Relaxed structures from a DFT study of interstitial La at the 30° Shockley partial in Si (Fd-3m)

They can include metastable forms and reference structures, such as a clean host or a free molecule. Learned potentials proposed many of the starting structures, and made any amorphous part.

The defect in the perfect supercell (LaSi576, charge +1), relaxed in r2SCAN:
577
Lattice="20.0042 -18.8602 0 20.0042 18.8602 0 0 0 15.3993" pbc="T T T"
Si 20.002 -16.501 0.001
Si 22.224 -15.72 0.001
Si 22.223 -13.362 0.002
Si 15.565 -13.339 0.001
Si 17.788 -12.562 0
Si 24.446 -12.584 0.002
Si 11.113 -10.203 0
Si 17.786 -10.207 0
Si 24.442 -10.223 0.005
Si 26.666 -9.451 0.004
Si 13.337 -9.422 0.001
Si 20.009 -9.427 0
Si 13.338 -7.067 0.001
Si 20.01 -7.071 0
Si 8.887 -6.285 0
Si 15.562 -6.286 0.001
Si 22.233 -6.285 0.001
Si 28.916 -6.311 0
Si 8.887 -3.93 0
Si 15.563 -3.931 0
Si 22.233 -3.928 0
Si 35.546 -3.928 0.001
Si 4.437 -3.146 -0.001
Si 11.112 -3.149 0.001
Si 17.786 -3.147 0.001
Si 24.455 -3.137 0.002
Si 4.438 -0.791 0
Si 11.113 -0.794 0.001
Si 17.785 -0.791 0.001
Si 24.451 -0.779 0.001
Si 37.787 -0.776 -0.001
Si 31.107 -0.66 0.027
Si 0.001 0.001 0.003
Si 6.662 -0.012 0.001
Si 13.337 -0.013 0.001
Si 20.006 -0.002 0
Si 26.67 0.013 0.006
Si 33.359 0.052 0.013
Si 6.66 2.342 0.002
Si 13.338 2.341 0.002
Si 20.006 2.355 0
Si 26.672 2.372 0.002
Si 33.35 2.402 0.008
Si 8.885 3.118 0.003
Si 15.562 3.123 0.004
Si 22.226 3.144 0
Si 28.886 3.18 0.011
Si 35.575 3.169 0
Si 8.881 5.47 0.004
Si 15.565 5.476 0.01
Si 22.226 5.502 0
Si 28.89 5.531 0.003
Si 11.113 6.229 0.016
Si 17.781 6.276 0.002
Si 24.447 6.291 0
Si 31.117 6.303 0.001
Si 11.114 8.577 0.029
Si 17.783 8.634 0.006
Si 24.446 8.648 0
Si 13.343 9.372 0.014
Si 20.002 9.426 0.002
Si 26.667 9.439 0
Si 13.338 11.752 0.031
Si 19.996 11.783 0.001
Si 26.667 11.794 0
Si 22.219 12.572 0
Si 22.218 14.928 -0.001
Si 31.089 -3.011 0.068
Si 18.894 -15.712 1.926
Si 18.893 -13.355 1.926
Si 25.557 -13.369 1.927
Si 14.45 -12.56 1.926
Si 21.115 -12.574 1.927
Si 14.449 -10.205 1.926
Si 21.113 -10.217 1.927
Si 27.777 -10.233 1.929
Si 10 -9.421 1.925
Si 16.674 -9.425 1.925
Si 23.335 -9.435 1.929
Si 10 -7.066 1.925
Si 16.675 -7.07 1.925
Si 23.345 -7.077 1.923
Si 30.009 -7.099 1.935
Si 12.225 -6.285 1.926
Si 18.899 -6.288 1.925
Si 25.572 -6.291 1.925
Si 32.215 -6.282 1.928
Si 5.549 -3.928 1.924
Si 12.226 -3.93 1.926
Si 18.9 -3.933 1.924
Si 25.573 -3.931 1.92
Si 32.236 -3.917 1.927
Si 7.774 -3.147 1.925
Si 14.45 -3.149 1.926
Si 21.122 -3.144 1.925
Si 27.799 -3.145 1.927
Si 34.453 -3.122 1.926
Si 1.11 -0.786 1.926
Si 7.776 -0.793 1.926
Si 14.45 -0.794 1.926
Si 21.119 -0.787 1.925
Si 27.787 -0.778 1.925
Si 34.455 -0.76 1.931
Si 3.332 -0.003 1.926
Si 10 -0.013 1.927
Si 16.673 -0.011 1.927
Si 23.339 0.003 1.926
Si 36.68 0.011 1.925
Si 10.001 2.341 1.928
Si 16.674 2.344 1.929
Si 3.33 2.354 1.926
Si 23.338 2.36 1.925
Si 29.995 2.413 1.943
Si 36.675 2.369 1.925
Si 5.554 3.134 1.926
Si 12.227 3.116 1.931
Si 18.894 3.138 1.926
Si 25.558 3.151 1.927
Si 32.227 3.17 1.932
Si 12.233 5.467 1.938
Si 18.893 5.495 1.927
Si 25.559 5.509 1.926
Si 32.228 5.523 1.928
Si 14.455 6.25 1.939
Si 7.776 6.27 1.927
Si 21.114 6.286 1.925
Si 27.777 6.306 1.928
Si 21.114 8.643 1.926
Si 27.779 8.66 1.926
Si 9.998 9.399 1.932
Si 16.67 9.419 1.93
Si 23.334 9.432 1.925
Si 16.657 11.78 1.922
Si 23.331 11.788 1.925
Si 18.881 12.573 1.921
Si 25.553 12.578 1.924
Si 18.881 14.932 1.92
Si 21.106 15.717 1.923
Si 29.982 0.07 1.964
Si 14.463 8.599 1.953
Si 15.558 -13.35 3.85
Si 20.011 -7.074 3.849
Si 8.886 -6.283 3.85
Si 22.235 -6.288 3.849
Si 8.888 -3.929 3.85
Si 15.564 -3.933 3.85
Si 22.235 -3.931 3.848
Si 35.56 -3.925 3.848
Si 17.789 -3.151 3.85
Si 4.438 -3.143 3.849
Si 24.459 -3.143 3.848
Si 17.787 -0.797 3.849
Si 37.785 -0.78 3.85
Si 20.006 -0.004 3.849
Si 26.669 0.001 3.849
Si 20.006 2.353 3.85
Si 26.672 2.363 3.849
Si 22.226 3.144 3.849
Si 35.563 3.153 3.85
Si 22.226 5.501 3.849
Si 24.446 6.292 3.849
Si 24.447 8.649 3.849
Si 26.665 9.446 3.847
Si 19.995 11.787 3.848
Si 26.665 11.799 3.849
Si 15.556 12.577 3.847
Si 22.218 12.575 3.849
Si 22.218 14.931 3.848
Si 17.778 15.723 3.848
Si 20.003 -16.5 3.85
Si 22.226 -15.718 3.85
Si 22.225 -13.361 3.851
Si 17.782 -12.569 3.85
Si 24.449 -12.579 3.851
Si 11.112 -10.202 3.851
Si 17.782 -10.213 3.851
Si 24.448 -10.222 3.852
Si 13.336 -9.423 3.85
Si 20.005 -9.43 3.851
Si 26.671 -9.439 3.852
Si 13.338 -7.068 3.85
Si 26.675 -7.081 3.852
Si 15.563 -6.288 3.85
Si 28.895 -6.293 3.853
Si 28.904 -3.935 3.852
Si 11.112 -3.148 3.851
Si 31.114 -3.126 3.853
Si 4.443 -0.787 3.85
Si 11.114 -0.794 3.851
Si 24.449 -0.785 3.851
Si 31.116 -0.764 3.851
Si 0 0.003 3.85
Si 6.666 -0.005 3.85
Si 13.339 -0.015 3.853
Si 33.338 0.016 3.853
Si 13.341 2.339 3.855
Si 6.666 2.351 3.851
Si 33.339 2.374 3.851
Si 8.89 3.132 3.851
Si 15.564 3.124 3.857
Si 28.884 3.179 3.862
Si 8.891 5.489 3.851
Si 15.565 5.479 3.86
Si 28.887 5.531 3.857
Si 11.115 6.27 3.852
Si 17.781 6.281 3.851
Si 31.114 6.304 3.852
Si 11.119 8.628 3.855
Si 17.784 8.64 3.852
Si 13.338 9.42 3.85
Si 20.004 9.429 3.852
Si 13.339 11.784 3.852
Si 18.893 -15.713 5.775
Si 18.892 -13.356 5.775
Si 25.56 -13.366 5.775
Si 14.447 -12.565 5.774
Si 21.116 -12.574 5.775
Si 14.447 -10.209 5.775
Si 21.115 -10.217 5.775
Si 27.785 -10.226 5.775
Si 9.998 -9.418 5.774
Si 16.671 -9.427 5.775
Si 23.338 -9.434 5.775
Si 10 -7.065 5.774
Si 16.675 -7.072 5.775
Si 23.342 -7.076 5.775
Si 30.012 -7.085 5.775
Si 12.225 -6.285 5.774
Si 18.9 -6.289 5.775
Si 25.563 -6.289 5.775
Si 32.227 -6.285 5.78
Si 5.55 -3.926 5.774
Si 12.226 -3.931 5.775
Si 18.901 -3.934 5.775
Si 25.565 -3.932 5.774
Si 32.233 -3.922 5.777
Si 14.451 -3.152 5.775
Si 7.775 -3.145 5.774
Si 21.125 -3.146 5.774
Si 27.784 -3.14 5.772
Si 34.452 -3.132 5.773
Si 1.109 -0.785 5.774
Si 7.778 -0.789 5.775
Si 14.452 -0.799 5.774
Si 21.116 -0.789 5.774
Si 27.785 -0.781 5.773
Si 34.451 -0.774 5.774
Si 3.332 -0.001 5.775
Si 10.002 -0.008 5.775
Si 16.676 -0.018 5.774
Si 23.335 0.001 5.773
Si 30.004 0.014 5.772
Si 36.675 0.008 5.774
Si 10.002 2.349 5.775
Si 16.679 2.334 5.773
Si 3.332 2.356 5.775
Si 23.337 2.359 5.774
Si 30.004 2.377 5.773
Si 36.673 2.366 5.774
Si 5.555 3.138 5.775
Si 12.226 3.129 5.775
Si 18.895 3.137 5.774
Si 25.557 3.147 5.772
Si 32.227 3.16 5.774
Si 12.228 5.486 5.775
Si 18.896 5.495 5.774
Si 25.558 5.507 5.773
Si 32.227 5.516 5.774
Si 7.779 6.276 5.775
Si 14.447 6.279 5.776
Si 21.115 6.286 5.774
Si 27.77 6.32 5.77
Si 14.445 8.643 5.776
Si 21.118 8.644 5.774
Si 27.776 8.67 5.772
Si 10.004 9.417 5.776
Si 16.668 9.427 5.775
Si 23.337 9.433 5.774
Si 16.666 11.786 5.774
Si 23.331 11.79 5.774
Si 18.887 12.575 5.775
Si 25.553 12.579 5.774
Si 18.887 14.933 5.774
Si 21.11 15.718 5.774
Si 20.003 -16.5 7.699
Si 22.226 -15.718 7.699
Si 22.226 -13.361 7.699
Si 15.559 -13.35 7.699
Si 17.782 -12.569 7.699
Si 24.449 -12.579 7.699
Si 11.112 -10.201 7.698
Si 17.782 -10.212 7.699
Si 24.448 -10.222 7.699
Si 13.337 -9.422 7.699
Si 20.005 -9.43 7.699
Si 26.671 -9.439 7.699
Si 13.338 -7.067 7.699
Si 20.011 -7.074 7.701
Si 26.674 -7.082 7.7
Si 8.886 -6.284 7.699
Si 15.563 -6.287 7.7
Si 22.235 -6.288 7.702
Si 28.895 -6.294 7.696
Si 8.887 -3.929 7.699
Si 15.564 -3.933 7.7
Si 22.235 -3.931 7.702
Si 28.9 -3.935 7.694
Si 35.561 -3.923 7.697
Si 4.439 -3.143 7.7
Si 11.112 -3.149 7.699
Si 17.788 -3.15 7.7
Si 24.458 -3.141 7.7
Si 31.11 -3.128 7.7
Si 4.443 -0.787 7.699
Si 11.114 -0.794 7.698
Si 17.786 -0.795 7.7
Si 24.447 -0.783 7.697
Si 31.116 -0.762 7.695
Si 37.785 -0.779 7.699
Si 0 0.003 7.699
Si 6.667 -0.005 7.699
Si 13.339 -0.016 7.697
Si 20.006 -0.004 7.699
Si 26.666 0.005 7.695
Si 33.339 0.018 7.694
Si 13.341 2.338 7.695
Si 6.666 2.351 7.699
Si 20.006 2.353 7.699
Si 26.671 2.367 7.697
Si 33.339 2.376 7.697
Si 8.89 3.132 7.7
Si 15.565 3.118 7.691
Si 22.226 3.144 7.699
Si 28.878 3.193 7.675
Si 35.564 3.154 7.699
Si 8.891 5.49 7.7
Si 15.569 5.47 7.685
Si 22.226 5.501 7.699
Si 28.885 5.541 7.686
Si 11.115 6.269 7.699
Si 17.783 6.278 7.697
Si 24.446 6.291 7.698
Si 31.114 6.306 7.695
Si 11.119 8.628 7.696
Si 17.786 8.638 7.695
Si 24.447 8.649 7.699
Si 13.337 9.421 7.705
Si 20.005 9.428 7.697
Si 26.666 9.443 7.7
Si 13.343 11.788 7.708
Si 19.997 11.786 7.699
Si 26.665 11.797 7.7
Si 15.56 12.578 7.703
Si 22.22 12.574 7.7
Si 22.22 14.931 7.7
Si 17.779 15.724 7.701
Si 18.895 -15.711 9.623
Si 18.893 -13.354 9.624
Si 25.557 -13.369 9.624
Si 14.45 -12.558 9.623
Si 21.116 -12.573 9.623
Si 14.45 -10.204 9.623
Si 21.114 -10.216 9.623
Si 27.777 -10.232 9.623
Si 10 -9.421 9.624
Si 16.674 -9.424 9.624
Si 23.336 -9.434 9.622
Si 10 -7.066 9.624
Si 16.675 -7.07 9.625
Si 23.345 -7.076 9.628
Si 30.006 -7.102 9.616
Si 12.225 -6.285 9.624
Si 18.899 -6.287 9.625
Si 25.572 -6.289 9.626
Si 32.215 -6.287 9.643
Si 5.55 -3.929 9.624
Si 12.225 -3.93 9.624
Si 18.899 -3.932 9.625
Si 25.57 -3.929 9.63
Si 32.237 -3.906 9.636
Si 7.774 -3.148 9.624
Si 14.45 -3.149 9.624
Si 21.121 -3.143 9.624
Si 27.796 -3.138 9.614
Si 34.457 -3.118 9.62
Si 1.11 -0.786 9.622
Si 7.776 -0.793 9.624
Si 14.45 -0.794 9.624
Si 21.118 -0.786 9.624
Si 27.783 -0.77 9.621
Si 34.455 -0.756 9.618
Si 3.333 -0.003 9.623
Si 10 -0.014 9.623
Si 16.674 -0.011 9.623
Si 23.338 0.003 9.623
Si 36.681 0.013 9.625
Si 29.967 0.104 9.558
Si 10 2.34 9.622
Si 16.674 2.344 9.622
Si 3.33 2.354 9.624
Si 23.338 2.361 9.623
Si 29.988 2.44 9.594
Si 36.676 2.37 9.624
Si 5.554 3.134 9.624
Si 12.227 3.114 9.619
Si 18.894 3.137 9.623
Si 25.558 3.153 9.621
Si 32.227 3.174 9.616
Si 12.232 5.465 9.613
Si 18.894 5.494 9.623
Si 25.558 5.51 9.623
Si 32.229 5.527 9.62
Si 14.459 6.235 9.606
Si 7.776 6.27 9.625
Si 21.114 6.285 9.623
Si 27.777 6.306 9.62
Si 14.472 8.58 9.586
Si 21.114 8.642 9.623
Si 27.779 8.66 9.623
Si 9.999 9.395 9.621
Si 16.674 9.414 9.619
Si 23.335 9.431 9.624
Si 16.664 11.774 9.623
Si 23.332 11.788 9.624
Si 18.886 12.571 9.627
Si 25.553 12.577 9.625
Si 18.884 14.93 9.626
Si 21.108 15.716 9.625
Si 31.051 -2.884 11.421
Si 20.001 -16.501 11.548
Si 22.224 -15.72 11.548
Si 22.224 -13.361 11.548
Si 15.566 -13.334 11.548
Si 17.79 -12.56 11.549
Si 24.448 -12.582 11.549
Si 11.113 -10.203 11.549
Si 17.787 -10.206 11.549
Si 24.443 -10.22 11.546
Si 13.337 -9.422 11.549
Si 20.01 -9.426 11.55
Si 26.669 -9.447 11.549
Si 13.338 -7.067 11.549
Si 8.887 -6.285 11.549
Si 15.562 -6.286 11.549
Si 22.233 -6.284 11.55
Si 28.916 -6.309 11.549
Si 8.887 -3.93 11.549
Si 15.562 -3.931 11.55
Si 22.232 -3.928 11.55
Si 35.551 -3.934 11.539
Si 4.437 -3.147 11.549
Si 11.112 -3.148 11.549
Si 17.786 -3.147 11.549
Si 24.454 -3.136 11.549
Si 4.438 -0.792 11.549
Si 11.113 -0.794 11.549
Si 17.785 -0.791 11.549
Si 24.45 -0.779 11.548
Si 37.787 -0.779 11.549
Si 31.092 -0.565 11.499
Si 0.001 -0.001 11.546
Si 6.662 -0.013 11.549
Si 13.337 -0.013 11.549
Si 20.006 -0.002 11.549
Si 26.668 0.015 11.544
Si 33.365 0.065 11.536
Si 6.659 2.34 11.549
Si 13.338 2.342 11.549
Si 20.006 2.355 11.549
Si 26.671 2.373 11.547
Si 33.354 2.413 11.542
Si 8.885 3.115 11.547
Si 15.562 3.123 11.548
Si 22.227 3.144 11.549
Si 28.886 3.178 11.541
Si 35.579 3.175 11.549
Si 8.879 5.467 11.547
Si 15.565 5.477 11.544
Si 22.226 5.502 11.549
Si 28.889 5.53 11.547
Si 11.111 6.223 11.537
Si 17.782 6.275 11.548
Si 24.447 6.291 11.549
Si 31.117 6.303 11.548
Si 11.109 8.57 11.526
Si 17.784 8.633 11.545
Si 24.446 8.648 11.549
Si 13.353 9.313 11.528
Si 20.003 9.425 11.548
Si 26.667 9.439 11.549
Si 13.371 11.668 11.495
Si 19.998 11.782 11.55
Si 26.666 11.794 11.549
Si 22.22 12.572 11.55
Si 22.218 14.928 11.549
Si 20.01 -7.07 11.55
Si 26.672 -7.079 11.563
Si 28.907 -3.91 11.565
Si 15.556 12.563 11.557
Si 17.774 15.719 11.553
La 31.762 -5.108 13.236
Si 18.905 -15.697 13.474
Si 25.528 -13.406 13.475
Si 18.901 -13.343 13.474
Si 14.451 -12.558 13.475
Si 21.123 -12.566 13.475
Si 27.701 -10.322 13.476
Si 14.45 -10.204 13.475
Si 21.12 -10.211 13.475
Si 10 -9.422 13.474
Si 16.674 -9.424 13.475
Si 23.343 -9.43 13.475
Si 29.86 -7.343 13.478
Si 10 -7.067 13.474
Si 16.674 -7.069 13.475
Si 23.341 -7.073 13.475
Si 12.225 -6.285 13.475
Si 18.899 -6.286 13.475
Si 25.564 -6.28 13.479
Si 5.55 -3.929 13.474
Si 12.225 -3.93 13.475
Si 18.898 -3.93 13.475
Si 25.562 -3.923 13.474
Si 7.775 -3.148 13.474
Si 14.45 -3.149 13.475
Si 21.121 -3.142 13.475
Si 27.779 -3.116 13.476
Si 34.473 -3.11 13.465
Si 32.223 -2.242 13.46
Si 1.101 -0.793 13.474
Si 7.775 -0.793 13.475
Si 14.45 -0.794 13.475
Si 21.118 -0.785 13.474
Si 27.78 -0.753 13.473
Si 34.47 -0.729 13.474
Si 3.322 -0.014 13.474
Si 10 -0.013 13.475
Si 16.673 -0.01 13.475
Si 23.339 0.004 13.475
Si 36.708 0.044 13.473
Si 29.984 0.075 13.482
Si 3.317 2.338 13.474
Si 10 2.342 13.475
Si 16.673 2.346 13.475
Si 23.339 2.362 13.474
Si 29.994 2.421 13.478
Si 36.69 2.393 13.474
Si 5.537 3.107 13.475
Si 12.225 3.12 13.475
Si 18.894 3.138 13.475
Si 25.559 3.151 13.474
Si 32.233 3.17 13.476
Si 12.228 5.474 13.477
Si 18.893 5.495 13.475
Si 25.559 5.509 13.474
Si 32.23 5.524 13.474
Si 7.741 6.204 13.475
Si 14.459 6.243 13.478
Si 21.114 6.285 13.474
Si 27.778 6.305 13.474
Si 14.467 8.593 13.483
Si 21.113 8.642 13.475
Si 27.779 8.659 13.474
Si 9.941 9.201 13.477
Si 16.675 9.405 13.475
Si 23.334 9.431 13.474
Si 12.208 10.887 13.478
Si 16.667 11.767 13.477
Si 23.332 11.787 13.475
Si 18.885 12.568 13.475
Si 25.554 12.575 13.474
Si 18.881 14.925 13.475
Si 21.105 15.711 13.474
Si 26.675 -7.085 15.391
Si 28.91 -3.927 15.378
Si 15.549 12.572 15.388
Si 17.769 15.723 15.393
